Relaxed structures from a DFT study of W on Au's site at the 1/2⟨110⟩ 60° dislocation in Au (Fm-3m)

They can include metastable forms and reference structures, such as a clean host or a free molecule. Learned potentials proposed many of the starting structures, and made any amorphous part.

The defect in the dipole's cell (Au629W), relaxed in PBEsol with the first 426 atoms held:
630
Lattice="43.9403 0 -0.7218 1.2405 28.2963 0.7132 0 0 8.6613" pbc="T T T"
Au 36.045 0.956 -0.277
Au 20.598 1.246 -0.286
Au 27.482 3.318 -0.309
Au 32.586 3.256 -0.284
Au 22.343 3.484 -0.265
Au 42.462 10.467 -0.264
Au 44.093 12.923 -0.321
Au 37.706 3.279 -0.156
Au 29.203 5.614 -0.243
Au 34.266 5.583 -0.192
Au 24.117 5.735 -0.234
Au 30.933 7.942 -0.177
Au 25.957 8.037 -0.189
Au 40.888 8.031 -0.162
Au 37.557 10.347 -0.157
Au 39.202 12.779 -0.186
Au 40.848 15.215 -0.201
Au 42.473 17.647 -0.219
Au 41.219 1.049 -0.068
Au 39.33 5.637 -0.109
Au 35.922 7.942 -0.146
Au 42.842 3.41 -0.025
Au 3.418 10.666 0.269
Au 1.867 8.208 0.388
Au 1.799 15.387 0.369
Au 20.11 27.293 0.397
Au 40.818 26.998 0.543
Au 42.774 22.468 0.58
Au 0.494 5.775 0.713
Au 44.384 24.811 0.692
Au 2.457 1.239 0.805
Au 4.097 3.591 0.917
Au 7.662 1.351 1.085
Au 30.035 3.273 1.136
Au 18.012 1.334 1.193
Au 12.848 1.4 1.218
Au 35.143 3.259 1.212
Au 24.919 3.391 1.15
Au 19.751 3.582 1.217
Au 31.735 5.588 1.218
Au 26.666 5.664 1.198
Au 21.545 5.822 1.233
Au 5.761 5.899 1.224
Au 43.357 8.107 1.224
Au 40.011 10.398 1.245
Au 41.647 12.837 1.196
Au 43.294 15.285 1.17
Au 38.634 0.983 1.28
Au 9.334 3.659 1.262
Au 14.542 3.7 1.284
Au 36.798 5.597 1.295
Au 16.305 5.97 1.303
Au 33.429 7.931 1.283
Au 28.44 7.978 1.257
Au 38.409 7.977 1.301
Au 23.492 8.119 1.263
Au 18.646 8.322 1.307
Au 41.597 20.023 1.274
Au 43.805 1.14 1.448
Au 40.27 3.332 1.357
Au 41.872 5.698 1.374
Au 11.007 5.981 1.366
Au 9.122 8.33 1.445
Au 13.89 8.419 1.369
Au 20.42 10.669 1.357
Au 15.572 10.831 1.417
Au 10.721 10.801 1.496
Au 12.356 13.234 1.533
Au 17.24 13.196 1.471
Au 18.917 15.545 1.533
Au 4.005 22.616 1.545
Au 2.067 27.171 1.468
Au 5.866 10.718 1.619
Au 7.485 13.149 1.627
Au 9.132 15.587 1.625
Au 14.023 15.634 1.564
Au 10.79 18.008 1.618
Au 15.715 18.008 1.606
Au 7.477 20.34 1.625
Au 12.456 20.394 1.639
Au 9.081 22.722 1.625
Au 5.604 24.982 1.56
Au 7.237 27.334 1.633
Au 4.296 8.295 1.67
Au 4.246 15.476 1.737
Au 5.88 17.917 1.686
Au 2.531 20.204 1.712
Au 17.445 20.357 1.665
Au 14.144 22.739 1.703
Au 10.732 25.063 1.705
Au 0.971 10.565 1.813
Au 2.598 13.026 1.765
Au 0.98 17.745 1.847
Au 15.841 25.058 1.786
Au 12.407 27.382 1.825
Au 17.54 27.356 1.858
Au 41.772 24.726 1.986
Au 43.414 27.073 2.108
Au 1.488 3.501 2.22
Au 3.093 5.848 2.314
Au 5.052 1.319 2.366
Au 36.045 0.956 2.61
Au 20.598 1.246 2.601
Au 10.262 1.38 2.627
Au 27.482 3.318 2.578
Au 32.586 3.256 2.603
Au 22.343 3.484 2.622
Au 6.723 3.623 2.591
Au 29.203 5.614 2.644
Au 42.462 10.467 2.623
Au 44.093 12.923 2.566
Au 44.024 20.101 2.555
Au 15.429 1.388 2.66
Au 37.706 3.279 2.731
Au 11.938 3.695 2.737
Au 17.148 3.66 2.698
Au 34.266 5.583 2.695
Au 24.117 5.735 2.653
Au 18.942 5.908 2.709
Au 30.933 7.942 2.711
Au 35.922 7.942 2.741
Au 25.957 8.037 2.698
Au 40.888 8.031 2.725
Au 21.054 8.219 2.725
Au 37.557 10.347 2.73
Au 39.202 12.779 2.701
Au 40.848 15.215 2.687
Au 42.473 17.647 2.668
Au 41.219 1.049 2.819
Au 39.33 5.637 2.779
Au 8.383 5.939 2.796
Au 13.651 5.997 2.784
Au 11.514 8.386 2.846
Au 16.263 8.397 2.781
Au 17.998 10.77 2.828
Au 42.842 3.41 2.863
Au 13.146 10.839 2.897
Au 19.678 13.114 2.891
Au 14.798 13.238 2.943
Au 1.439 22.538 2.922
Au 3.031 24.902 2.941
Au 6.713 8.3 2.967
Au 8.297 10.752 2.992
Au 9.92 13.196 3.019
Au 11.576 15.624 3.033
Au 16.472 15.608 2.99
Au 18.173 17.963 3.049
Au 6.548 22.679 3.028
Au 4.653 27.264 2.984
Au 5.044 13.1 3.134
Au 6.69 15.538 3.118
Au 8.333 17.971 3.086
Au 13.252 18.023 3.052
Au 4.998 20.283 3.091
Au 9.963 20.378 3.069
Au 14.952 20.387 3.098
Au 11.613 22.74 3.112
Au 8.168 25.039 3.072
Au 3.418 10.666 3.156
Au 3.428 17.845 3.199
Au 16.676 22.719 3.165
Au 18.393 25.019 3.232
Au 13.289 25.069 3.204
Au 9.827 27.364 3.191
Au 1.867 8.208 3.275
Au 1.799 15.387 3.256
Au 20.11 27.293 3.284
Au 14.975 27.384 3.3
Au 40.818 26.998 3.43
Au 42.774 22.468 3.467
Au 0.494 5.775 3.6
Au 44.384 24.811 3.579
Au 2.457 1.239 3.692
Au 4.097 3.591 3.804
Au 7.662 1.351 3.972
Au 30.035 3.273 4.023
Au 24.919 3.391 4.037
Au 18.012 1.334 4.08
Au 12.848 1.4 4.105
Au 35.143 3.259 4.099
Au 19.751 3.582 4.104
Au 9.334 3.659 4.149
Au 31.735 5.588 4.105
Au 26.666 5.664 4.085
Au 21.545 5.822 4.12
Au 5.761 5.899 4.111
Au 28.44 7.978 4.144
Au 43.357 8.107 4.111
Au 40.011 10.398 4.132
Au 41.647 12.837 4.083
Au 43.294 15.285 4.057
Au 38.634 0.983 4.167
Au 40.27 3.332 4.244
Au 14.542 3.7 4.171
Au 36.798 5.597 4.182
Au 16.305 5.97 4.191
Au 33.429 7.931 4.17
Au 38.409 7.977 4.188
Au 23.492 8.119 4.15
Au 18.646 8.322 4.194
Au 20.42 10.669 4.245
Au 41.597 20.023 4.161
Au 43.805 1.14 4.335
Au 41.872 5.698 4.261
Au 11.007 5.981 4.253
Au 9.122 8.33 4.332
Au 13.89 8.419 4.257
Au 15.572 10.831 4.304
Au 10.721 10.801 4.383
Au 12.356 13.234 4.42
Au 17.24 13.196 4.358
Au 18.917 15.545 4.42
Au 4.005 22.616 4.433
Au 5.604 24.982 4.447
Au 2.067 27.171 4.355
Au 5.866 10.718 4.506
Au 7.485 13.149 4.514
Au 9.132 15.587 4.512
Au 14.023 15.634 4.451
Au 10.79 18.008 4.505
Au 15.715 18.008 4.493
Au 7.477 20.34 4.512
Au 12.456 20.394 4.526
Au 9.081 22.722 4.512
Au 7.237 27.334 4.52
Au 4.296 8.295 4.557
Au 4.246 15.476 4.624
Au 5.88 17.917 4.573
Au 2.531 20.204 4.599
Au 17.445 20.357 4.552
Au 14.144 22.739 4.59
Au 10.732 25.063 4.592
Au 0.971 10.565 4.7
Au 2.598 13.026 4.652
Au 0.98 17.745 4.734
Au 15.841 25.058 4.673
Au 12.407 27.382 4.712
Au 17.54 27.356 4.746
Au 41.772 24.726 4.873
Au 43.414 27.073 4.996
Au 1.488 3.501 5.107
Au 3.093 5.848 5.201
Au 5.052 1.319 5.253
Au 44.024 20.101 5.442
Au 36.045 0.956 5.497
Au 20.598 1.246 5.488
Au 10.262 1.38 5.514
Au 15.429 1.388 5.547
Au 27.482 3.318 5.465
Au 32.586 3.256 5.49
Au 22.343 3.484 5.51
Au 6.723 3.623 5.478
Au 29.203 5.614 5.531
Au 24.117 5.735 5.54
Au 42.462 10.467 5.51
Au 44.093 12.923 5.453
Au 37.706 3.279 5.618
Au 11.938 3.695 5.624
Au 17.148 3.66 5.586
Au 34.266 5.583 5.582
Au 18.942 5.908 5.596
Au 30.933 7.942 5.598
Au 35.922 7.942 5.628
Au 25.957 8.037 5.586
Au 40.888 8.031 5.612
Au 21.054 8.219 5.612
Au 37.557 10.347 5.617
Au 39.202 12.779 5.588
Au 40.848 15.215 5.574
Au 42.473 17.647 5.555
Au 41.219 1.049 5.706
Au 39.33 5.637 5.666
Au 8.383 5.94 5.683
Au 13.651 5.997 5.671
Au 11.514 8.386 5.733
Au 16.263 8.397 5.668
Au 17.998 10.77 5.715
Au 42.842 3.41 5.75
Au 13.145 10.839 5.784
Au 19.678 13.114 5.778
Au 14.798 13.238 5.83
Au 1.439 22.538 5.809
Au 3.031 24.902 5.828
Au 6.713 8.3 5.855
Au 8.297 10.752 5.879
Au 9.92 13.196 5.906
Au 11.576 15.624 5.92
Au 16.472 15.608 5.877
Au 13.252 18.023 5.939
Au 18.173 17.963 5.936
Au 6.548 22.679 5.916
Au 4.653 27.264 5.871
Au 3.418 10.666 6.043
Au 5.044 13.1 6.021
Au 6.69 15.538 6.005
Au 8.333 17.971 5.973
Au 4.998 20.283 5.978
Au 9.963 20.378 5.956
Au 14.952 20.387 5.985
Au 11.613 22.74 5.999
Au 8.168 25.039 5.959
Au 1.799 15.387 6.143
Au 3.428 17.845 6.086
Au 16.676 22.719 6.052
Au 18.393 25.019 6.119
Au 13.289 25.069 6.091
Au 9.827 27.364 6.078
Au 1.867 8.208 6.162
Au 20.11 27.293 6.171
Au 14.975 27.384 6.187
Au 40.818 26.998 6.317
Au 42.774 22.468 6.354
Au 0.494 5.775 6.487
Au 44.384 24.811 6.466
Au 2.457 1.239 6.579
Au 4.097 3.591 6.692
Au 7.662 1.351 6.859
Au 30.035 3.273 6.91
Au 24.919 3.391 6.925
Au 43.294 15.285 6.944
Au 18.012 1.334 6.968
Au 12.848 1.4 6.992
Au 35.143 3.259 6.987
Au 19.751 3.582 6.991
Au 9.334 3.659 7.037
Au 31.735 5.588 6.992
Au 26.666 5.664 6.973
Au 21.545 5.822 7.007
Au 5.761 5.899 6.998
Au 28.44 7.978 7.031
Au 23.492 8.119 7.038
Au 43.357 8.107 6.999
Au 40.011 10.398 7.019
Au 41.647 12.837 6.971
Au 41.597 20.023 7.048
Au 38.634 0.983 7.053
Au 40.27 3.332 7.131
Au 14.542 3.7 7.058
Au 36.798 5.597 7.069
Au 41.872 5.698 7.149
Au 11.007 5.981 7.14
Au 16.305 5.97 7.078
Au 33.429 7.931 7.057
Au 38.409 7.977 7.075
Au 18.646 8.322 7.081
Au 13.89 8.419 7.144
Au 20.42 10.669 7.131
Au 43.805 1.14 7.223
Au 9.122 8.33 7.219
Au 15.572 10.831 7.191
Au 17.24 13.196 7.245
Au 2.067 27.171 7.242
Au 10.721 10.801 7.27
Au 12.356 13.234 7.307
Au 18.917 15.545 7.307
Au 14.023 15.634 7.338
Au 4.005 22.616 7.32
Au 5.604 24.982 7.334
Au 4.296 8.295 7.444
Au 5.866 10.718 7.393
Au 7.485 13.149 7.402
Au 9.132 15.587 7.399
Au 10.79 18.008 7.392
Au 15.715 18.008 7.38
Au 7.477 20.34 7.399
Au 12.456 20.394 7.413
Au 17.445 20.357 7.439
Au 9.081 22.722 7.399
Au 7.237 27.334 7.407
Au 2.598 13.026 7.539
Au 4.246 15.476 7.511
Au 5.88 17.917 7.461
Au 2.531 20.204 7.486
Au 14.144 22.739 7.477
Au 10.732 25.063 7.479
Au 0.971 10.565 7.586
Au 0.98 17.745 7.621
Au 15.841 25.058 7.56
Au 12.407 27.382 7.599
Au 17.54 27.356 7.633
Au 41.772 24.726 7.76
Au 43.414 27.073 7.883
Au 1.488 3.502 7.994
Au 5.052 1.319 8.14
Au 3.093 5.848 8.088
Au 44.024 20.101 8.33
Au 10.262 1.38 8.401
Au 15.429 1.388 8.434
Au 6.723 3.623 8.365
Au 11.938 3.695 8.511
Au 17.148 3.66 8.472
Au 18.942 5.908 8.483
Au 21.054 8.219 8.499
Au 8.383 5.939 8.569
Au 13.651 5.997 8.558
Au 11.514 8.386 8.62
Au 16.263 8.397 8.555
Au 17.998 10.77 8.602
Au 6.713 8.3 8.741
Au 13.146 10.839 8.671
Au 19.678 13.114 8.665
Au 14.798 13.238 8.717
Au 1.439 22.538 8.695
Au 3.031 24.902 8.715
Au 8.297 10.752 8.766
Au 9.92 13.196 8.793
Au 11.576 15.624 8.807
Au 16.472 15.608 8.764
Au 13.252 18.023 8.826
Au 18.173 17.963 8.823
Au 9.963 20.378 8.843
Au 6.548 22.679 8.802
Au 8.168 25.039 8.846
Au 4.653 27.264 8.757
Au 5.044 13.1 8.908
Au 6.69 15.538 8.892
Au 8.333 17.971 8.86
Au 4.998 20.283 8.865
Au 14.952 20.387 8.872
Au 11.613 22.74 8.886
Au 16.676 22.719 8.939
Au 3.428 17.845 8.973
Au 18.393 25.019 9.006
Au 13.289 25.069 8.977
Au 9.827 27.364 8.965
Au 14.975 27.384 9.074
Au 30.895 0.939 -0.382
Au 25.769 1.042 -0.364
Au 32.634 10.305 -0.125
Au 27.717 10.381 -0.123
Au 29.417 12.733 -0.06
Au 34.315 12.691 -0.102
Au 35.974 15.121 -0.089
Au 37.604 17.569 -0.064
Au 24.543 12.908 -0.031
Au 31.094 15.096 -0.01
Au 26.232 15.273 0.04
Au 32.79 17.45 0.024
Au 39.179 20.027 -0.032
Au 21.357 15.454 0.077
Au 27.938 17.658 0.099
Au 23.061 17.795 0.145
W 29.67 19.905 0.132
Au 34.394 19.925 0.077
Au 32.147 22.321 0.142
Au 37.478 22.384 0.117
Au 24.859 20.136 0.195
Au 19.937 20.298 0.223
Au 26.838 22.469 0.217
Au 33.89 24.604 0.182
Au 28.709 24.651 0.212
Au 21.744 22.602 0.271
Au 39.14 24.699 0.312
Au 23.516 24.865 0.304
Au 30.436 26.932 0.257
Au 35.589 26.931 0.285
Au 25.271 27.105 0.319
Au 33.461 0.938 1.089
Au 28.334 0.976 1.061
Au 23.186 1.145 1.114
Au 30.171 10.327 1.321
Au 35.099 10.31 1.31
Au 25.275 10.461 1.324
Au 36.759 12.731 1.306
Au 38.409 15.169 1.304
Au 40.028 17.602 1.314
Au 31.864 12.694 1.368
Au 26.977 12.813 1.394
Au 22.112 13.009 1.428
Au 33.539 15.073 1.403
Au 35.191 17.512 1.435
Au 28.655 15.167 1.456
Au 23.791 15.35 1.502
Au 30.338 17.53 1.498
Au 32.01 19.897 1.533
Au 36.775 19.993 1.485
Au 25.49 17.693 1.567
Au 20.622 17.887 1.6
Au 27.303 20.051 1.585
Au 29.502 22.282 1.572
Au 34.849 22.337 1.553
Au 31.289 24.602 1.64
Au 36.523 24.661 1.649
Au 22.412 20.222 1.66
Au 40.103 22.424 1.669
Au 24.294 22.526 1.699
Au 19.208 22.671 1.725
Au 26.101 24.775 1.711
Au 33.007 26.912 1.697
Au 27.865 26.991 1.723
Au 20.948 24.951 1.776
Au 38.2 26.969 1.823
Au 22.686 27.204 1.807
Au 30.897 0.94 2.504
Au 25.767 1.049 2.519
Au 32.634 10.302 2.761
Au 27.717 10.38 2.763
Au 22.844 10.558 2.781
Au 29.416 12.735 2.825
Au 34.314 12.691 2.787
Au 35.976 15.118 2.8
Au 37.605 17.568 2.826
Au 24.542 12.899 2.855
Au 31.093 15.1 2.875
Au 26.218 15.236 2.926
Au 32.759 17.482 2.915
Au 39.187 20.027 2.851
Au 21.356 15.454 2.963
Au 27.894 17.563 3
Au 23.06 17.794 3.029
Au 29.662 19.911 2.985
Au 34.391 19.93 2.968
Au 32.228 22.327 3.029
Au 37.485 22.385 3.004
Au 24.867 20.134 3.083
Au 19.929 20.297 3.107
Au 26.898 22.437 3.104
Au 28.718 24.648 3.099
Au 33.922 24.625 3.067
Au 30.436 26.934 3.142
Au 21.747 22.603 3.161
Au 39.144 24.7 3.2
Au 23.516 24.868 3.193
Au 35.598 26.94 3.172
Au 25.272 27.105 3.208
Au 28.335 0.973 3.948
Au 33.463 0.941 3.978
Au 23.185 1.148 4.001
Au 30.171 10.326 4.206
Au 35.098 10.311 4.198
Au 25.274 10.455 4.212
Au 36.76 12.728 4.193
Au 38.41 15.168 4.191
Au 40.032 17.602 4.201
Au 31.865 12.69 4.256
Au 26.975 12.799 4.284
Au 22.11 13.008 4.316
Au 28.658 15.138 4.348
Au 33.533 15.088 4.284
Au 35.178 17.517 4.317
Au 23.787 15.346 4.391
Au 30.328 17.505 4.401
Au 32.012 19.904 4.442
Au 36.791 19.991 4.369
Au 34.869 22.34 4.442
Au 25.475 17.69 4.457
Au 20.625 17.887 4.488
Au 27.289 20.025 4.494
Au 22.398 20.221 4.544
Au 29.57 22.334 4.491
Au 31.314 24.617 4.521
Au 36.532 24.665 4.536
Au 40.11 22.423 4.557
Au 24.31 22.523 4.577
Au 19.205 22.67 4.611
Au 26.114 24.77 4.589
Au 33.014 26.92 4.586
Au 27.86 27.007 4.607
Au 20.947 24.952 4.663
Au 38.203 26.969 4.711
Au 22.685 27.207 4.695
Au 30.896 0.939 5.393
Au 25.767 1.048 5.413
Au 32.635 10.3 5.651
Au 27.716 10.377 5.652
Au 22.845 10.56 5.669
Au 29.417 12.729 5.716
Au 34.313 12.696 5.671
Au 24.542 12.9 5.744
Au 35.976 15.119 5.683
Au 37.604 17.569 5.707
Au 39.187 20.029 5.746
Au 31.092 15.105 5.769
Au 26.218 15.238 5.814
Au 32.757 17.485 5.807
Au 34.388 19.931 5.849
Au 21.357 15.453 5.851
Au 27.898 17.563 5.862
Au 23.061 17.796 5.922
Au 29.655 19.925 5.944
Au 32.234 22.329 5.908
Au 37.484 22.387 5.89
Au 24.864 20.135 5.966
Au 19.93 20.297 6.001
Au 26.887 22.442 5.975
Au 21.745 22.603 6.042
Au 33.924 24.627 5.957
Au 28.717 24.652 5.983
Au 30.435 26.933 6.032
Au 39.142 24.7 6.088
Au 23.516 24.868 6.074
Au 35.599 26.94 6.061
Au 25.27 27.107 6.091
Au 28.334 0.974 6.835
Au 33.462 0.937 6.865
Au 23.185 1.145 6.888
Au 30.172 10.325 7.094
Au 35.099 10.313 7.083
Au 25.275 10.458 7.101
Au 31.863 12.696 7.139
Au 36.759 12.731 7.08
Au 38.408 15.169 7.078
Au 40.028 17.602 7.087
Au 26.975 12.808 7.174
Au 22.112 13.009 7.204
Au 33.539 15.078 7.168
Au 28.656 15.157 7.238
Au 35.191 17.515 7.197
Au 23.793 15.352 7.279
Au 30.335 17.534 7.306
Au 25.494 17.7 7.345
Au 36.774 19.993 7.253
Au 34.85 22.338 7.333
Au 20.622 17.886 7.376
Au 32.005 19.909 7.35
Au 27.3 20.07 7.402
Au 22.411 20.221 7.43
Au 29.492 22.29 7.408
Au 40.104 22.422 7.444
Au 31.289 24.601 7.4
Au 36.521 24.66 7.426
Au 24.291 22.526 7.459
Au 19.207 22.671 7.499
Au 26.098 24.778 7.471
Au 20.949 24.951 7.549
Au 33.008 26.912 7.474
Au 27.863 26.992 7.494
Au 38.199 26.968 7.599
Au 22.686 27.204 7.582
Au 22.844 10.557 8.556
